Relaxed structures from a DFT study of these cases:
- bulk tetragonal (P4mm) KNbO3; stress-free
- bulk CsCl-type RuAl; stress-free
- a shorted capacitor of tetragonal (P4mm) KNbO3 (001) between Ru-ended RuAl(001) electrodes; 17 cation planes thick, ending in NbO2, CsCl-type RuAl strained to fit the film, abrupt single-domain model

They can include metastable forms, forms that only their symmetry keeps from distorting, and reference structures, such as a clean host or a free molecule. Many lattices were held, and may come from another functional. Learned potentials proposed many of the starting structures, and made any amorphous part.

A periodic stack of film and electrode (6 Al, 8 K, 9 Nb, 26 O and 8 Ru atoms), relaxed in r2SCAN+rVV10 with its third lattice vector free:
57
Lattice="3.9696 0 0 0 3.9696 0 0 0 45.6804" pbc="T T T"
K 0 0 0.038
O 1.985 0 1.955
O 0 1.985 1.955
Nb 1.985 1.985 2.062
K 0 0 4.025
O 1.985 1.985 3.959
O 1.985 0 5.979
O 0 1.985 5.979
Nb 1.985 1.985 6.091
O 1.985 1.985 7.987
K 0 0 8.051
O 1.985 0 10.007
O 0 1.985 10.007
Nb 1.985 1.985 10.118
O 1.985 1.985 12.014
K 0 0 12.078
O 1.985 0 14.036
O 0 1.985 14.036
Nb 1.985 1.985 14.148
O 1.985 1.985 16.044
K 0 0 16.106
O 1.985 0 18.065
O 0 1.985 18.065
Nb 1.985 1.985 18.177
K 0 0 20.138
O 1.985 1.985 20.073
O 1.985 0 22.094
O 0 1.985 22.094
Nb 1.985 1.985 22.205
O 1.985 1.985 24.102
K 0 0 24.165
O 1.985 0 26.126
O 0 1.985 26.126
Nb 1.985 1.985 26.23
O 1.985 1.985 28.131
K 0 0 28.174
O 1.985 0 30.1
O 0 1.985 30.1
Nb 1.985 1.985 30.233
Ru 1.985 0 32.184
Ru 0 1.985 32.184
Al 0 0 33.737
Al 1.985 1.985 33.773
Ru 1.985 0 35.306
Ru 0 1.985 35.306
Al 0 0 36.889
Al 1.985 1.985 36.889
Ru 1.985 0 38.475
Ru 0 1.985 38.475
Al 0 0 40.041
Al 1.985 1.985 40.021
Ru 1.985 0 41.602
Ru 0 1.985 41.602
O 1.985 0 43.68
O 0 1.985 43.68
Nb 1.985 1.985 43.699
O 1.985 1.985 45.62
